Relaxed point defects in SrTiO3 (I4/mcm)

Each is one defect in a periodic cell, named by the atoms that it adds and removes. Nearby atoms may have rearranged, and its site needn't be the most stable one. Unless it was free, the lattice is the bulk crystal's, which may come from another functional.

Rb in place of one Sr atom (O36RbSr11Ti12, charge +1), relaxed in HSE06:
60
Lattice="8.2773 -2.7591 -3.9134 2.7591 8.2773 -3.9134 8.2773 2.7591 3.9134" pbc="T T T"
Ti 11.024 5.491 -7.793
O 11.042 5.39 -5.874
Sr 13.756 5.522 -5.862
Sr 8.286 5.434 -5.847
O 6.899 6.959 -4.155
O 9.66 1.381 -3.993
Ti 5.551 5.545 -3.975
O 4.125 6.871 -3.977
O 9.568 6.856 -3.989
O 9.646 4.106 -3.905
O 15.131 4.146 -3.871
O 6.917 4.172 -3.862
Ti 11.049 5.549 -3.9
O 12.461 6.836 -3.898
O 15.194 6.911 -3.911
Ti 13.783 8.229 -3.909
Ti 8.359 2.823 -3.821
O 12.377 4.133 -3.843
Ti 16.539 5.469 -3.78
O 6.708 1.361 -3.738
Ti 8.302 8.272 -3.716
O 6.052 0.779 -2.555
O 2.772 2.7 -1.973
Sr 10.986 2.734 -1.987
O 13.775 2.672 -1.993
Sr 2.78 5.493 -1.975
O 5.535 5.637 -1.981
O 10.939 5.605 -1.985
O 13.75 8.152 -1.953
Rb 8.383 -0.042 -1.937
O 11.198 0.049 -1.95
O 8.3 2.797 -1.941
Sr 5.473 2.979 -1.903
Sr 8.291 5.495 -1.878
Sr 13.74 5.518 -1.939
O 16.412 5.466 -1.883
O 8.191 8.182 -1.943
Sr 11.063 8.268 -1.895
Ti 13.694 2.585 -0.178
O 12.283 4.065 -0.187
O 4.204 1.368 -0.085
O 4.118 4.167 -0.087
Ti 5.504 5.535 -0.052
O 1.442 1.32 -0.011
O 15.099 1.303 -0.036
Ti 2.758 2.742 -0.013
Ti 8.279 2.725 0.035
O 6.862 4.134 -0.035
O 9.59 4.166 0.011
Ti 11.062 5.466 0.004
O 12.415 6.871 0.034
O 9.642 9.601 0.002
O 6.891 1.356 0.146
O 9.717 1.409 0.074
O 9.606 6.897 0.067
O 12.419 1.375 0.26
Sr 5.541 2.697 1.929
Sr 8.32 5.452 1.947
O 8.271 2.792 1.97
Sr 10.947 2.78 1.966

Rb in place of one Sr atom (O36RbSr11Ti12, charge -1), loosely relaxed in HSE06:
60
Lattice="8.2773 -2.7591 -3.9134 2.7591 8.2773 -3.9134 8.2773 2.7591 3.9134" pbc="T T T"
Sr 11.027 2.76 -5.867
Sr 8.281 5.516 -5.882
O 11.039 5.454 -5.87
O 9.634 1.359 -3.982
O 12.361 1.446 -3.913
O 6.796 1.485 -3.946
Ti 8.278 2.759 -3.916
O 9.733 4.074 -3.914
O 6.988 4.234 -3.924
O 12.486 4.202 -3.915
Ti 5.524 5.525 -3.928
Ti 11.034 5.515 -3.922
O 4.058 6.806 -3.92
O 9.557 6.812 -3.872
O 15.116 6.828 -3.903
O 6.807 6.988 -3.879
O 17.865 6.961 -3.928
O 12.392 6.922 -3.826
O 5.443 -0.004 -1.951
Rb 8.276 0.007 -1.96
O 2.796 2.762 -1.959
Sr 5.526 2.753 -1.951
Sr 11.033 2.75 -1.969
O 13.776 2.777 -1.956
Sr 16.554 2.759 -1.953
O 5.515 5.503 -1.952
Sr 8.276 5.516 -1.956
Sr 13.79 5.525 -1.973
O 16.549 5.533 -1.958
Sr 5.517 8.283 -1.963
Sr 11.034 8.278 -1.96
O 11.102 -0.007 -1.95
O 8.278 2.846 -1.949
O 11.013 5.489 -1.948
O 8.256 8.27 -1.942
O 13.821 8.303 -1.948
O 15.199 1.405 -0.073
Ti 5.521 0.005 -0.009
Ti 11.032 0.002 -0.015
O 1.475 1.284 -0.042
O 12.484 1.307 0.003
O 4.199 1.453 -0.001
O 9.75 1.476 0.033
Ti 2.758 2.755 -0.004
Ti 8.277 2.757 -0.002
Ti 13.791 2.751 -0.005
O 6.833 4.086 0.027
O 12.325 4.051 -0.011
O 9.574 4.228 0.041
Ti 5.517 5.511 0
Ti 11.038 5.511 -0.006
O 6.973 6.825 0.011
O 12.511 6.806 -0.018
O 9.743 6.975 0.004
Ti 8.278 8.284 -0.005
O 6.918 1.361 0.074
O 8.3 2.748 1.961
Sr 5.521 2.76 1.952
Sr 11.043 2.758 1.952
Ti 8.275 2.761 3.907

Rb in place of one Sr atom (O36RbSr11Ti12, atomic moments summing to 0.8 μB), loosely relaxed in HSE06:
60
Lattice="8.2773 -2.7591 -3.9134 2.7591 8.2773 -3.9134 8.2773 2.7591 3.9134" pbc="T T T"
O 11.038 5.445 -5.869
Sr 8.286 5.537 -5.903
O 6.859 1.463 -3.954
O 9.646 1.38 -3.906
O 12.296 1.46 -3.916
Ti 8.195 2.855 -3.916
O 9.759 3.973 -3.919
O 6.976 4.245 -3.94
O 12.487 4.198 -3.918
Ti 11.075 5.509 -3.927
Ti 16.555 5.529 -3.911
Ti 5.494 5.568 -3.937
O 9.555 6.767 -3.877
O 15.135 6.846 -3.884
O 4.084 6.855 -3.916
O 17.894 6.942 -3.93
O 6.815 6.984 -3.883
Ti 8.32 8.234 -3.922
O 12.395 6.897 -3.826
O 2.791 2.774 -1.954
Sr 5.52 2.756 -1.964
O 13.764 2.772 -1.953
Sr 2.778 5.536 -2.005
O 5.515 5.497 -1.956
Sr 13.779 5.525 -1.975
O 16.562 5.526 -1.958
Sr 11.038 8.281 -1.965
O 13.815 8.307 -1.951
O 5.451 -0.008 -1.947
Rb 8.281 0.001 -1.949
O 11.129 -0.035 -1.945
Sr 11.04 2.766 -1.935
O 8.234 2.868 -1.943
Sr 8.278 5.538 -1.931
O 11.016 5.471 -1.949
Sr 5.528 8.27 -1.945
O 8.252 8.267 -1.944
O 15.176 1.386 -0.068
Ti 11.038 0.006 -0.024
Ti 16.533 0.029 -0.015
O 12.467 1.333 0.005
O 1.445 1.364 -0.047
O 4.214 1.438 -0.008
O 9.737 1.461 0.023
Ti 2.857 2.675 -0.006
Ti 8.275 2.741 -0.012
Ti 13.789 2.755 -0.003
O 6.813 4.084 0.042
O 12.366 4.086 0.004
O 9.588 4.208 0.037
Ti 5.519 5.52 -0.003
Ti 11.031 5.523 -0.002
O 6.951 6.828 0.01
O 12.482 6.85 -0.027
O 9.721 6.957 -0.007
O 6.912 1.348 0.082
Sr 11.031 2.751 1.934
Sr 8.267 5.509 1.93
Sr 5.542 2.748 1.969
O 8.295 2.756 1.964
